Relaxed structures: Fm-3m CaO(100) on I41/a HfGeO4(001)

2 cells of CaO(100) on 1 of HfGeO4(001), with [010] along [100]; the film is strained by +1.1% and +1.1% in the plane and −0.3% along its normal. The learned potential PET-MAD placed the film on the substrate, for up to three pairs of terminations. DFT then relaxed up to 6 Å on each side of the interface, with the rest of the substrate held and the rest of the film rigid, and the same atoms of each slab alone.

The interface (16 Ca, 7 Ge, 7 Hf and 44 O atoms), relaxed in r2SCAN+rVV10:
74
Lattice="4.8456 0 0 0 4.8456 0 0 0 50.4" pbc="T T F"
O 1.048 1.24 7.194
O 3.796 3.604 7.194
Ge 0 4.843 7.913
Hf 2.422 2.421 8.17
O 3.603 0.878 8.863
O 1.244 3.966 8.863
O 1.32 1.579 9.885
O 3.525 3.266 9.886
Ge 0 2.422 10.702
Hf 2.423 4.844 10.697
O 4.005 1.115 11.552
O 0.842 3.731 11.552
O 1.584 1.122 12.466
O 3.261 3.724 12.466
Hf 0 0 13.33
Ge 2.423 2.423 13.33
O 3.724 1.584 14.193
O 1.122 3.261 14.193
O 1.122 0.839 15.08
O 3.724 4.007 15.08
Ge 2.423 0 15.943
Hf 0 2.423 15.943
O 3.261 1.301 16.806
O 1.584 3.545 16.806
O 0.839 1.301 17.693
O 4.007 3.545 17.693
Ge 0 0 18.556
Hf 2.423 2.423 18.556
O 3.547 0.843 19.409
O 1.295 4.006 19.42
O 1.313 1.586 20.339
O 3.548 3.274 20.323
Hf 2.43 0.003 21.183
Ge 0.003 2.432 21.178
O 3.984 1.139 22.009
O 0.877 3.702 22.04
O 3.321 3.762 22.97
O 1.543 1.111 23.051
Ge 2.438 2.448 23.784
Hf 4.835 4.838 23.854
O 3.737 1.587 24.559
O 1.293 3.434 24.648
O 4.682 4.723 26.151
Ca 4.766 2.318 26.508
Ca 2.315 4.713 26.525
O 2.279 2.2 26.803
O 2.307 4.692 28.933
Ca 2.312 2.281 28.971
O 4.729 2.296 28.952
Ca 4.73 4.716 28.968
O 2.309 2.287 31.331
Ca 4.732 2.287 31.331
Ca 2.309 4.709 31.331
O 4.732 4.709 31.331
Ca 2.309 2.287 33.721
O 4.732 2.287 33.721
O 2.309 4.709 33.721
Ca 4.732 4.709 33.721
O 2.309 2.287 36.11
Ca 4.732 2.287 36.11
Ca 2.309 4.709 36.11
O 4.732 4.709 36.11
Ca 2.309 2.287 38.5
O 4.732 2.287 38.5
O 2.309 4.709 38.5
Ca 4.732 4.709 38.5
O 2.308 2.286 40.872
Ca 4.733 2.287 40.88
Ca 2.311 4.709 40.88
O 4.73 4.709 40.872
Ca 2.31 2.285 43.23
O 4.731 2.283 43.203
O 2.308 4.706 43.203
Ca 4.733 4.707 43.23

The strained slab of Fm-3m CaO(100) alone (16 Ca and 16 O atoms), relaxed in r2SCAN+rVV10:
32
Lattice="4.8456 0 0 0 4.8456 0 0 0 30.24" pbc="T T F"
O 2.333 2.316 6.835
Ca 4.756 2.317 6.815
Ca 2.333 4.739 6.815
O 4.755 4.739 6.835
Ca 2.333 2.317 9.16
O 4.755 2.317 9.15
O 2.333 4.74 9.15
Ca 4.756 4.74 9.16
O 2.333 2.317 11.536
Ca 4.756 2.317 11.536
Ca 2.333 4.74 11.536
O 4.756 4.74 11.536
Ca 2.333 2.317 13.926
O 4.756 2.317 13.926
O 2.333 4.74 13.926
Ca 4.756 4.74 13.926
O 2.333 2.317 16.315
Ca 4.756 2.317 16.315
Ca 2.333 4.74 16.315
O 4.756 4.74 16.315
Ca 2.333 2.317 18.705
O 4.756 2.317 18.705
O 2.333 4.74 18.705
Ca 4.756 4.74 18.705
O 2.331 2.317 21.077
Ca 4.757 2.317 21.085
Ca 2.334 4.74 21.085
O 4.754 4.739 21.077
Ca 2.334 2.315 23.435
O 4.755 2.314 23.408
O 2.332 4.737 23.408
Ca 4.757 4.738 23.435
